Relaxed structures: Fm-3m Rh(100) on I41/amd BaCu2O2(001)

9 cells of Rh(100) on 2 of BaCu2O2(001), with [01-1] along [110]; the film is strained by +0.0% and +0.0% in the plane and +0.1% along its normal. The learned potential PET-MAD placed the film on the substrate, for up to three pairs of terminations. DFT then relaxed up to 6 Å on each side of the interface, with the rest of the substrate held and the rest of the film rigid, and the same atoms of each slab alone.

The interface (Ba16Cu32O32Rh63), relaxed in r2SCAN+rVV10:
143
Lattice="5.6927 5.6927 0 -5.6927 5.6927 0 0 0 44.8" pbc="T T F"
Cu -0.014 1.822 6.826
Ba -2.847 5.625 6.761
Ba 2.846 5.625 6.761
O -0.036 5.711 6.797
O 5.657 5.711 6.797
Cu -0.014 7.514 6.826
O -2.853 2.892 7.177
O 2.84 2.892 7.177
Cu -1.497 2.895 8.376
Cu 1.48 2.893 8.37
Cu -1.497 8.588 8.376
Cu 1.48 8.586 8.37
Ba -0.005 0.007 9.401
O -0.005 2.953 9.438
Ba -0.005 5.7 9.401
O -0.005 8.646 9.438
O -2.85 5.698 9.479
O 2.843 5.698 9.479
Cu -2.848 4.246 10.625
Cu 2.845 4.246 10.625
Cu -2.848 7.136 10.637
Cu 2.845 7.136 10.637
O -2.846 2.846 11.837
O 2.846 2.846 11.837
Ba 0 2.846 11.941
Ba 0 8.539 11.941
O 0 0 12.045
O 0 5.693 12.045
Cu -4.269 5.693 13.194
Cu -1.423 5.693 13.194
Cu 1.423 5.693 13.194
Cu 4.269 5.693 13.194
O -2.846 5.693 14.344
O 2.846 5.693 14.344
Ba -2.846 2.846 14.448
Ba 2.846 2.846 14.448
O 0 2.846 14.551
O 0 8.539 14.551
Cu 0 1.423 15.701
Cu 0 4.269 15.701
Cu 0 7.116 15.701
Cu 0 9.962 15.701
O 0 0 16.851
O 0 5.693 16.851
Ba -2.846 5.693 16.954
Ba 2.846 5.693 16.954
O -2.846 2.846 17.058
O 2.846 2.846 17.058
Cu -1.423 2.846 18.208
Cu 1.423 2.846 18.208
Cu -1.423 8.539 18.208
Cu 1.423 8.539 18.208
O 0 2.846 19.358
O 0 8.539 19.358
Ba 0 0 19.461
Ba 0 5.693 19.461
O -2.846 5.693 19.565
O 2.846 5.693 19.565
Cu -2.832 4.268 20.684
Cu 2.831 4.268 20.684
Cu -2.846 7.117 20.685
Cu 2.844 7.117 20.685
O -2.826 2.846 21.805
O 2.823 2.846 21.805
Ba -0.002 2.842 22.01
O -0.004 5.715 21.984
Ba -0.001 8.544 21.991
O 0 0.037 22.268
Cu -1.453 5.709 23.111
Cu 1.447 5.709 23.107
Cu -4.33 5.614 23.498
Cu 4.327 5.613 23.493
Ba -2.73 2.788 24.386
Ba 2.726 2.792 24.386
O -2.736 5.658 24.41
O 2.732 5.657 24.405
O 0 8.039 24.512
O -0.002 3.514 24.645
Cu -0.001 5.441 25.069
Cu -0.002 9.81 25.124
Rh -0.001 7.52 26.569
Rh -0.003 3.602 26.707
Rh -2.031 5.64 26.65
Rh 2.027 5.639 26.652
Rh -0.002 0.013 26.914
Rh -3.817 7.512 26.983
Rh 3.813 7.511 26.984
Rh -1.863 9.455 26.95
Rh 1.859 9.454 26.95
Rh -0.002 5.644 28.513
Rh -1.884 3.781 28.667
Rh 1.88 3.78 28.668
Rh -3.798 5.637 28.75
Rh 3.795 5.637 28.75
Rh -1.855 7.508 28.658
Rh 1.852 7.509 28.659
Rh -0.002 9.429 28.729
Rh -0.002 1.878 28.761
Rh -0.002 3.785 30.587
Rh -1.877 5.643 30.57
Rh 1.873 5.643 30.57
Rh -0.002 7.512 30.57
Rh -3.778 7.559 30.581
Rh 3.774 7.56 30.581
Rh -1.909 9.42 30.583
Rh 1.905 9.421 30.583
Rh -0.002 11.336 30.614
Rh -0.002 1.848 32.496
Rh -1.899 3.746 32.496
Rh 1.896 3.746 32.496
Rh -3.797 5.643 32.496
Rh -0.002 5.643 32.496
Rh 3.793 5.643 32.496
Rh -1.899 7.541 32.496
Rh 1.896 7.541 32.496
Rh -0.002 9.438 32.496
Rh -0.002 3.746 34.389
Rh -1.9 5.644 34.389
Rh 1.895 5.644 34.389
Rh -3.798 7.541 34.389
Rh -0.002 7.541 34.389
Rh 3.793 7.541 34.389
Rh -1.9 9.439 34.389
Rh 1.895 9.439 34.389
Rh -0.002 11.336 34.389
Rh -0.003 1.847 36.282
Rh -1.9 3.744 36.282
Rh 1.895 3.744 36.282
Rh -3.798 5.642 36.282
Rh -0.003 5.642 36.282
Rh 3.793 5.642 36.282
Rh -1.9 7.54 36.282
Rh 1.895 7.54 36.282
Rh -0.003 9.437 36.282
Rh 0 3.745 38.089
Rh -1.898 5.643 38.089
Rh 1.897 5.643 38.089
Rh -3.795 7.54 38.089
Rh 0 7.54 38.089
Rh 3.795 7.54 38.089
Rh -1.898 9.438 38.089
Rh 1.897 9.438 38.089
Rh 0 11.335 38.089

The strained slab of Fm-3m Rh(100) alone (Rh63), relaxed in r2SCAN+rVV10:
63
Lattice="5.6927 5.6927 0 -5.6927 5.6927 0 0 0 25.6" pbc="T T F"
Rh -0.003 3.741 7.153
Rh -1.901 5.638 7.153
Rh 1.895 5.638 7.153
Rh -3.798 7.536 7.153
Rh -0.003 7.536 7.153
Rh 3.792 7.536 7.153
Rh -1.901 9.433 7.153
Rh 1.895 9.433 7.153
Rh -0.003 11.331 7.153
Rh -0.003 1.843 8.989
Rh -1.901 3.741 8.989
Rh 1.895 3.741 8.989
Rh -3.798 5.638 8.989
Rh -0.003 5.638 8.989
Rh 3.792 5.638 8.989
Rh -1.901 7.536 8.989
Rh 1.895 7.536 8.989
Rh -0.003 9.433 8.989
Rh -0.003 3.741 10.884
Rh -1.901 5.638 10.884
Rh 1.895 5.638 10.884
Rh -3.798 7.536 10.884
Rh -0.003 7.536 10.884
Rh 3.792 7.536 10.884
Rh -1.901 9.433 10.884
Rh 1.895 9.433 10.884
Rh -0.003 11.331 10.884
Rh -0.003 1.843 12.8
Rh -1.901 3.741 12.8
Rh 1.895 3.741 12.8
Rh -3.798 5.638 12.8
Rh -0.003 5.638 12.8
Rh 3.792 5.638 12.8
Rh -1.901 7.536 12.8
Rh 1.895 7.536 12.8
Rh -0.003 9.433 12.8
Rh -0.004 3.741 14.694
Rh -1.901 5.638 14.694
Rh 1.894 5.638 14.694
Rh -3.799 7.536 14.694
Rh -0.004 7.536 14.694
Rh 3.792 7.536 14.694
Rh -1.901 9.434 14.694
Rh 1.894 9.434 14.694
Rh -0.004 11.331 14.694
Rh -0.004 1.842 16.587
Rh -1.901 3.739 16.587
Rh 1.894 3.739 16.587
Rh -3.799 5.637 16.587
Rh -0.004 5.637 16.587
Rh 3.791 5.637 16.587
Rh -1.901 7.535 16.587
Rh 1.894 7.535 16.587
Rh -0.004 9.432 16.587
Rh -0.001 3.74 18.394
Rh -1.899 5.637 18.394
Rh 1.896 5.637 18.394
Rh -3.796 7.535 18.394
Rh -0.001 7.535 18.394
Rh 3.794 7.535 18.394
Rh -1.899 9.433 18.394
Rh 1.896 9.433 18.394
Rh -0.001 11.33 18.394
